Relaxed structures from a DFT study of interstitial F in amorphous InGaZnO4

They can include metastable forms and reference structures, such as a clean host or a free molecule. Learned potentials proposed many of the starting structures, and made any amorphous part.

A periodic cell (FGa24In24O96Zn24, charge -1), relaxed in r2SCAN:
169
Lattice="12.747 0 0 0 12.747 0 0 0 12.747" pbc="T T T"
O 2.687 4.365 0.014
In 8.731 1.83 0.143
O 6.905 3.057 0.139
O 10.088 3.445 0.202
O 3.796 7.083 0.182
In 7.072 10.207 0.169
O 8.338 12.181 0.161
O 6.789 5.81 0.304
O 10.443 6.906 0.301
Zn 5.147 2.037 0.48
O 5.99 8.402 0.595
Ga 10.051 11.45 0.555
O 11.263 0.116 0.656
O 9.062 9.565 0.692
In 3.308 11.653 0.659
In 0.072 3.204 0.796
O 1 6.688 1.118
O 1.407 12.535 1.159
F 6.302 0.654 1.262
Zn 3.917 8.766 1.288
O 12.38 10.257 1.384
O 3.757 0.868 1.453
Zn 6.975 7.167 1.691
Zn 3.367 3.971 1.764
Zn 6.689 4.298 1.798
Zn 10.07 3.924 2.057
Ga 10.343 6.93 2.119
O 8.654 1.688 2.226
O 1.716 2.98 2.205
O 5.076 3.229 2.165
Zn 12.363 12.206 2.168
Ga 2.095 1.133 2.344
O 11.588 2.719 2.399
O 7.045 10.405 2.371
O 3.881 10.478 2.428
O 9.665 11.454 2.513
In 7.813 12.532 2.459
O 11.237 5.448 2.634
O 8.551 7.271 2.732
O 8.319 4.407 2.907
In 8.965 9.419 2.858
O 3.449 7.809 2.965
O 10.919 8.428 3.013
Zn 5.047 1.454 3.116
In 1.524 6.871 3.096
Ga 12.358 9.543 3.075
O 6.173 6.071 3.185
Ga 5.488 10.657 3.334
O 3.015 5.188 3.381
O 0.552 0.841 3.464
Ga 4.452 6.431 3.678
O 5.903 12.429 3.7
O 1.111 8.84 3.915
O 11.987 11.127 3.944
O 3.208 1.515 3.97
Ga 11.919 2.149 4.105
In 8.41 2.563 4.136
Zn 2.97 9.667 4.131
Ga 8.004 5.888 4.173
In 2.306 3.441 4.495
O 8.364 0.288 4.6
In 10.063 11.757 4.648
In 11.421 5.244 4.695
O 5.094 9.527 4.711
O 6.439 2.044 4.816
O 10.272 3.328 4.824
O 0.52 6.306 4.852
O 8.977 9.85 4.881
Zn 0.411 12.332 4.922
O 0.278 3.443 5.027
O 9.669 6.36 5.007
O 2.364 11.509 5.015
O 11.252 0.786 5.168
Ga 6.632 0.226 5.42
Ga 3.218 0.359 5.413
O 4.455 6.895 5.445
O 7.563 4.539 5.5
O 3.928 3.625 5.812
Zn 5.837 3.592 5.797
O 7.343 7.229 5.826
Ga 5.733 8.219 5.848
In 0.578 7.929 6.14
In 9.495 8.182 6.071
O 11.549 8.941 6.109
O 4.838 12.688 6.103
O 2.215 1.335 6.622
Zn 3.741 5.532 6.572
O 2.254 9.079 6.645
Zn 9.654 3.84 6.666
Zn 1.87 10.915 6.843
O 10.139 11.681 6.784
O 0.187 12.011 6.836
O 11.454 4.931 6.869
Ga 0.222 3.834 7.012
O 1.936 4.55 7.059
Ga 7.3 5.696 7.07
Zn 11.714 10.517 7.14
O 7.127 12.245 7.144
In 10.885 0.862 7.314
O 5.611 4.949 7.363
O 5.532 8.852 7.55
O 9.296 2.124 7.576
O 12.549 2.14 7.612
In 3.184 2.855 7.823
O 8.41 9.499 7.841
Ga 8.601 11.342 7.758
Ga 1.047 0.615 8.004
O 8.644 4.781 8.047
O 10.148 7.245 7.973
In 5.206 12.375 8.101
O 3.449 6.8 8.207
O 0.342 7.184 8.262
In 3.609 8.902 8.273
O 4.776 1.676 8.423
Ga 11.595 5.991 8.489
O 2.23 11.93 8.467
O 7.019 6.797 8.768
Zn 9.983 8.983 8.936
O 0.145 4.495 8.983
O 11.67 9.943 9.038
In 1.83 5.715 9.074
O 11.979 0.312 9.238
In 5.111 5.901 9.186
O 4.603 10.702 9.216
O 1.809 1.842 9.329
In 6.83 8.892 9.305
O 3.461 4.33 9.38
O 9.41 11.756 9.366
In 8.737 2.875 9.455
In 8.917 6.312 9.579
Zn 0.277 8.556 9.734
O 2.148 9.362 9.773
In 12.596 2.529 9.917
O 6.705 3.322 9.979
O 6.106 0.126 10.122
Ga 5.593 1.908 10.06
Ga 11.281 11.514 10.064
O 10.7 3.166 10.158
O 10.92 6.028 10.25
Ga 2.06 11.207 10.151
O 8.849 8.283 10.412
O 5.071 7.916 10.507
O 6.951 10.442 10.758
Zn 8.131 12.258 10.757
O 8.584 1.378 10.913
O 1.949 6.729 10.928
Ga 5.188 11.399 10.859
O 8.664 4.784 10.984
Zn 2.543 1.34 11.09
O 0.452 11.344 11.091
Zn 3.763 4.034 11.242
O 5.332 5.275 11.154
O 3.214 12.215 11.207
Zn 3.143 8.383 11.259
O 4.326 2.167 11.431
Ga 10.584 4.491 11.466
Ga 6.979 4.398 11.634
O 12.354 8.381 11.556
O 10.572 10.769 11.615
O 0.71 1.913 11.87
In 10.239 8.675 11.939
O 12.38 4.677 12.168
Ga 5.484 6.945 12.156
Zn 0.13 0.08 12.342
Zn 12.307 6.601 12.436
Ga 2.246 6.124 12.644
Zn 0.607 9.792 12.567
O 5.198 11.128 12.647
O 2.587 9.662 12.698

A periodic cell (FGa24In24O96Zn24, charge -1), relaxed in HSE06:
169
Lattice="12.747 0 0 0 12.747 0 0 0 12.747" pbc="T T T"
O 2.727 4.378 0.014
In 8.71 1.856 0.143
O 6.894 3.064 0.13
O 8.321 12.165 0.15
O 10.04 3.47 0.203
O 3.797 7.093 0.155
In 7.062 10.206 0.165
O 6.771 5.805 0.3
O 10.446 6.934 0.322
Zn 5.141 2.029 0.48
Ga 10.032 11.458 0.543
O 5.997 8.399 0.589
O 11.267 0.093 0.658
O 9.05 9.569 0.686
In 3.312 11.648 0.652
In 0.088 3.194 0.789
O 1.021 6.666 1.137
O 1.423 12.543 1.144
F 6.304 0.648 1.257
Zn 3.92 8.762 1.283
O 12.43 10.247 1.41
O 3.763 0.844 1.477
Zn 6.971 7.154 1.688
Zn 3.355 3.969 1.782
Zn 6.682 4.293 1.792
Zn 10.082 3.945 2.052
Ga 10.331 6.946 2.136
O 8.641 1.674 2.211
O 1.713 2.966 2.178
O 5.069 3.218 2.158
Zn 12.378 12.183 2.155
Ga 2.095 1.133 2.341
O 11.598 2.733 2.386
O 7.043 10.411 2.369
O 3.894 10.476 2.427
O 9.656 11.452 2.506
In 7.812 12.525 2.452
O 11.218 5.467 2.655
O 8.542 7.284 2.735
O 8.309 4.399 2.913
In 8.962 9.43 2.85
O 3.448 7.787 2.955
O 10.91 8.447 3.008
Zn 5.031 1.439 3.106
In 1.529 6.868 3.111
Ga 12.36 9.54 3.092
O 6.168 6.072 3.192
Ga 5.494 10.659 3.34
O 3.011 5.176 3.413
O 0.552 0.834 3.45
Ga 4.45 6.427 3.691
O 5.909 12.431 3.703
O 1.118 8.835 3.917
O 3.197 1.531 3.983
O 11.978 11.122 3.952
Ga 11.936 2.15 4.085
In 8.426 2.55 4.111
Zn 2.964 9.684 4.104
Ga 8 5.883 4.173
In 2.321 3.443 4.538
O 8.369 0.279 4.58
In 10.063 11.758 4.639
In 11.409 5.247 4.702
O 5.099 9.528 4.712
O 6.479 2.053 4.83
O 10.262 3.334 4.817
O 0.498 6.324 4.85
O 8.999 9.845 4.87
Zn 0.409 12.333 4.912
O 0.292 3.434 5.019
O 9.664 6.369 5
O 2.375 11.522 5.02
O 11.245 0.797 5.149
Ga 6.645 0.238 5.414
Ga 3.225 0.371 5.423
O 7.561 4.565 5.513
O 4.457 6.897 5.451
O 3.945 3.618 5.841
Zn 5.855 3.594 5.813
O 7.343 7.247 5.84
Ga 5.731 8.224 5.857
In 9.504 8.182 6.057
O 11.553 8.935 6.125
O 4.849 12.713 6.106
In 0.57 7.924 6.156
O 2.224 1.333 6.637
Zn 3.758 5.53 6.593
Zn 9.636 3.842 6.663
O 2.221 9.079 6.683
Zn 1.866 10.925 6.837
O 10.132 11.7 6.776
O 0.18 12.017 6.822
O 11.457 4.923 6.863
Ga 0.222 3.829 7.009
O 1.937 4.531 7.048
Ga 7.305 5.715 7.077
Zn 11.701 10.528 7.138
O 7.135 12.252 7.136
In 10.891 0.87 7.29
O 5.619 4.974 7.382
O 9.319 2.13 7.597
O 12.547 2.136 7.605
O 5.517 8.84 7.564
In 3.181 2.849 7.839
O 8.406 9.511 7.843
Ga 8.605 11.349 7.758
Ga 1.037 0.609 8.003
O 8.64 4.789 8.05
O 10.146 7.238 7.96
In 5.229 12.389 8.094
O 3.437 6.804 8.221
O 0.339 7.171 8.266
In 3.599 8.904 8.276
O 4.763 1.667 8.444
Ga 11.593 5.982 8.481
O 2.192 11.922 8.475
O 7.031 6.808 8.78
Zn 9.981 8.972 8.925
O 0.151 4.486 8.974
O 11.663 9.943 9.033
In 1.826 5.708 9.078
O 11.969 0.307 9.223
In 5.111 5.935 9.184
O 4.587 10.733 9.192
O 1.796 1.842 9.325
In 6.842 8.886 9.295
O 3.455 4.338 9.371
O 9.403 11.753 9.369
In 8.753 2.868 9.468
In 8.925 6.309 9.575
Zn 0.274 8.555 9.739
O 2.156 9.36 9.78
In 12.591 2.519 9.903
O 6.727 3.292 9.985
O 6.114 0.118 10.122
Ga 5.598 1.898 10.066
Ga 11.273 11.509 10.056
O 10.708 3.152 10.177
O 10.915 6.003 10.233
Ga 2.055 11.204 10.155
O 8.874 8.272 10.412
O 5.077 7.911 10.499
O 6.934 10.415 10.749
Ga 5.19 11.387 10.841
Zn 8.132 12.264 10.762
O 8.598 1.383 10.929
O 1.938 6.711 10.931
O 8.662 4.789 10.975
Zn 2.542 1.336 11.076
O 5.354 5.282 11.126
O 0.448 11.342 11.088
Zn 3.788 4.041 11.231
O 3.205 12.213 11.208
Zn 3.136 8.372 11.262
O 4.327 2.167 11.428
Ga 10.584 4.485 11.467
Ga 6.984 4.397 11.622
O 12.346 8.378 11.562
O 10.573 10.766 11.615
O 0.696 1.917 11.858
In 10.236 8.681 11.945
Ga 5.488 6.948 12.146
O 12.359 4.678 12.204
Zn 0.131 0.081 12.34
Zn 12.303 6.607 12.477
Ga 2.254 6.12 12.646
Zn 0.607 9.793 12.564
O 5.192 11.12 12.628
O 2.593 9.666 12.701
